Relaxed crystal structures

NiSi (Pnma), relaxed in PBE:
{"group": "Pnma", "cell": {"a": 5.159, "b": 3.382, "c": 5.601}, "sites": [["Ni", "4c", 0.0084, 0.25, 0.1882], ["Si", "4c", 0.1789, 0.25, 0.5848]]}

ScVNi2Si2 (Pmn21), relaxed in PBE:
{"group": "Pmn2_1", "cell": {"a": 3.671, "b": 6.209, "c": 7.096}, "sites": [["V", "2a", 0, 0.7791, 0.681], ["Sc", "2a", 0, 0.2671, 0.8181], ["Ni", "2a", 0, 0.8838, 0.0628], ["Ni", "2a", 0, 0.4009, 0.4429], ["Si", "2a", 0, 0.5017, 0.1262], ["Si", "2a", 0, 0.0343, 0.381]]}

Ni4Ga3Ge (R3), relaxed in PBE:
{"group": "R3", "cell": {"a": 6.649, "c": 8.015}, "sites": [["Ni", "3a", 0, 0, 0.142], ["Ni", "9b", 0.0714, 0.6418, 0.2936], ["Ge", "3a", 0, 0, 0.8465], ["Ga", "9b", 0.2668, 0.043, 0.3902]]}

TiNiSi (F-43m), relaxed in PBE:
{"group": "F-43m", "cell": {"a": 5.578}, "sites": [["Ti", "4a", 0, 0, 0], ["Si", "4b", 0.5, 0.5, 0.5], ["Ni", "4c", 0.25, 0.25, 0.25]]}

Mg2Ni3Si (R-3m), relaxed in PBE:
{"group": "R-3m", "cell": {"a": 5.005, "c": 11.068}, "sites": [["Mg", "6c", 0, 0, 0.3745], ["Ni", "9d", 0.5, 0, 0.5], ["Si", "3a", 0, 0, 0]]}
